Relaxed point defects in Hg2BiTe5K12 (R-3m)

Each is one defect in a periodic cell, named by the atoms that it adds and removes. Nearby atoms may have rearranged, and its site needn't be the most stable one. Unless it was free, the lattice is the bulk crystal's, which may come from another functional.

One Te vacancy (Bi6Hg12K72Te29, net moment 0.3 μB), relaxed in r2SCAN+rVV10:
119
Lattice="8.6526 4.9956 0 0 9.9911 0 2.8842 1.6652 59.5612" pbc="T T T"
Hg 5.768 3.33 0.917
Hg 2.884 8.326 0.911
Hg 8.652 8.326 0.911
Hg 2.884 4.995 1.305
Hg 8.651 4.995 1.305
Hg 5.768 9.991 1.305
K 2.876 1.66 2.569
K 5.768 6.67 2.569
K 8.66 11.651 2.569
Bi 2.882 4.996 4.057
Bi 8.653 4.996 4.057
Bi 5.768 9.989 4.057
K 5.768 3.33 4.998
K 2.884 8.326 5.129
K 8.652 8.326 5.129
K 2.792 5.048 7.532
K 8.744 5.048 7.532
K 5.768 9.885 7.532
Te 2.884 8.326 8.798
Te 8.652 8.326 8.798
K 2.828 1.632 9.984
K 5.768 6.726 9.984
K 8.708 11.624 9.984
K 2.884 8.326 12.328
K 8.652 8.326 12.328
K 5.768 3.33 12.405
Te 2.887 1.667 13.487
Te 5.768 6.657 13.487
Te 8.649 11.658 13.487
K 2.874 5.001 14.652
K 8.662 5.001 14.652
K 5.768 9.98 14.652
K 2.886 1.666 17.007
K 5.768 6.659 17.007
K 8.651 11.657 17.007
Te 2.884 4.996 18.151
Te 8.653 4.996 18.151
Te 5.768 9.991 18.151
K 5.768 3.33 19.313
K 2.884 8.326 19.313
K 8.652 8.326 19.313
K 2.884 4.996 21.666
K 8.653 4.996 21.666
K 5.768 9.991 21.666
Te 5.768 3.33 22.811
Te 2.884 8.326 22.811
Te 8.653 8.326 22.811
K 2.884 1.665 23.973
K 5.768 6.661 23.973
K 8.653 11.656 23.973
K 5.768 3.33 26.326
K 2.884 8.326 26.326
K 8.653 8.326 26.326
Te 2.884 1.665 27.471
Te 5.768 6.661 27.471
Te 8.653 11.656 27.471
K 2.884 4.996 28.632
K 8.653 4.996 28.632
K 5.768 9.991 28.632
K 2.884 1.665 30.986
K 5.769 6.661 30.986
K 8.653 11.656 30.986
Te 2.884 4.996 32.131
Te 8.653 4.996 32.131
Te 5.769 9.991 32.131
K 5.769 3.331 33.292
K 2.884 8.326 33.292
K 8.653 8.326 33.292
K 2.885 4.996 35.645
K 8.653 4.996 35.645
K 5.769 9.991 35.645
Te 5.769 3.331 36.79
Te 2.885 8.326 36.79
Te 8.653 8.326 36.79
K 2.885 1.665 37.951
K 5.769 6.661 37.951
K 8.653 11.657 37.951
K 5.769 3.331 40.305
K 2.885 8.326 40.305
K 8.653 8.326 40.305
Te 2.885 1.665 41.45
Te 5.769 6.661 41.45
Te 8.653 11.657 41.45
K 2.885 4.996 42.611
K 8.653 4.996 42.611
K 5.769 9.991 42.611
K 2.885 1.665 44.964
K 5.769 6.661 44.964
K 8.653 11.657 44.964
Te 2.885 4.996 46.109
Te 8.653 4.996 46.109
Te 5.769 9.991 46.109
K 5.769 3.331 47.268
K 2.885 8.326 47.268
K 8.653 8.326 47.268
K 2.885 4.996 49.624
K 8.653 4.996 49.624
K 5.769 9.991 49.624
Te 5.769 3.33 50.768
Te 2.885 8.326 50.768
Te 8.653 8.326 50.768
K 2.884 1.665 51.909
K 5.769 6.661 51.909
K 8.653 11.657 51.909
K 5.768 3.33 54.326
K 2.885 8.326 54.326
K 8.653 8.327 54.326
Bi 2.883 1.665 55.446
Bi 5.77 6.66 55.446
Bi 8.653 11.658 55.446
K 2.884 4.996 56.887
K 8.653 4.996 56.889
K 5.768 9.991 56.887
Hg 2.884 1.665 58.187
Hg 5.769 6.661 58.187
Hg 8.653 11.657 58.187
Hg 5.767 3.329 58.549
Hg 2.886 8.325 58.549
Hg 8.653 8.328 58.549
